Relaxed structures from a DFT study of the aqueous oxidation of the Si-Si bond of Si(OH)3-SiH3 (a cluster model of silicon) by H2O2 with HF; 3 further explicit waters, its parts already together, multistep oxidation

They can include metastable forms and fragments. Learned potentials proposed many of the starting structures.

The reactants' complex (1 F, 15 H, 8 O and 2 Si atoms, singlet), relaxed in B3LYP-D4 in a continuum of water:
26
pbc="F F F"
O -1.457 -1.112 -0.573
Si -1.364 0.549 -0.657
O -0.305 0.911 -1.842
O -0.778 1.116 0.782
Si -3.425 1.528 -1.174
O 1.732 2.189 0.877
O 2.598 1.04 0.921
F -0.641 -0.486 2.887
O 2.169 -0.141 -1.446
O 1.506 -1.147 2.134
O 1.022 -2.318 -0.26
H -2.103 -1.519 0.026
H 0.628 0.578 -1.777
H -0.845 0.553 1.594
H -3.905 1.072 -2.505
H -3.301 3.009 -1.19
H -4.432 1.146 -0.149
H 0.82 1.794 0.874
H 2.558 0.679 -0.009
H 0.337 -0.81 2.569
H 2.814 -0.263 -2.16
H 1.907 -1.043 -1.139
H 1.364 -1.692 1.316
H 1.927 -0.315 1.796
H 0.085 -2.057 -0.42
H 1.088 -3.261 -0.474

The products' complex (1 F, 15 H, 8 O and 2 Si atoms, singlet), relaxed in B3LYP-D4 in a continuum of water:
26
pbc="F F F"
O 0.12 -1.84 0.701
Si -0.457 -1.233 -0.725
O -1.612 -0.164 -0.324
O 0.735 -0.59 -1.629
Si -1.727 -3.028 -2.981
O -1.111 -2.453 -1.566
O 1.83 1.661 -0.589
F 2.869 0.934 1.768
O -0.717 2.346 0.117
O -0.932 1.772 2.787
O 0.953 -0.124 2.679
H 0.758 -2.57 0.664
H -1.355 0.784 -0.182
H 1.197 0.22 -1.293
H -1.916 -4.488 -2.832
H -0.785 -2.751 -4.091
H -3.029 -2.376 -3.261
H 0.624 -0.769 2.006
H 2.432 2.199 -1.125
H 2.312 1.451 0.246
H 0.224 2.267 -0.179
H -1.096 3.099 -0.362
H -0.678 2.517 3.353
H -0.886 2.116 1.863
H 0.238 0.57 2.766
H 2.007 0.451 2.188

An intermediate (1 F, 15 H, 8 O and 2 Si atoms, singlet), relaxed in B3LYP-D4 in a continuum of water:
26
pbc="F F F"
O -0.849 1.096 1.399
Si 0.683 0.684 0.802
O 0.207 0.948 -0.886
O 0.784 -0.982 0.421
Si 2.428 2.29 0.679
O 1.406 0.399 2.422
O 0.874 -0.792 3.119
F 1.34 -2.169 -1.594
O -1.846 -0.144 -1.843
O -3.038 -0.198 0.434
O -1.132 -2.479 -2.68
H -0.887 1.14 2.367
H 0.179 1.878 -1.156
H 0.945 -1.529 1.211
H 3.67 1.635 0.173
H 2.096 3.369 -0.298
H 2.78 2.958 1.961
H -0.193 -2.485 -2.389
H 1.672 -1.11 3.576
H 1.11 -1.644 -0.749
H -1.609 -1.075 -2.19
H -2.431 -0.234 -1.01
H -2.302 0.305 0.869
H -3.818 0.375 0.493
H -0.964 0.301 -1.485
H -1.104 -2.538 -3.648

An intermediate (1 F, 15 H, 8 O and 2 Si atoms, singlet), relaxed in B3LYP-D4 in a continuum of water:
26
pbc="F F F"
O 0.881 -0.788 0.284
Si 0.162 0.463 1.158
O -1.326 0.077 1.804
O -0.895 0.972 -0.43
Si 1.021 2.652 1.054
O 1.134 0.211 2.6
O 0.88 -1.056 3.292
F 2.479 -2.281 1.309
O 0.41 0.964 -2.734
O -0.175 -1.657 -2.044
O -2.709 -0.862 -1.231
H 0.499 -1.114 -0.574
H -1.271 -0.307 2.692
H -1.643 0.355 -0.658
H 2.222 2.878 1.9
H 1.38 3.005 -0.348
H -0.032 3.608 1.495
H -0.378 1.088 -1.283
H 1.527 -1.654 2.864
H 1.834 -1.666 0.828
H 1.348 1.199 -2.653
H 0.388 -0.018 -2.73
H -0.018 -2.572 -2.32
H -1.14 -1.575 -1.875
H -3.389 -0.572 -1.86
H -3.189 -1.349 -0.541
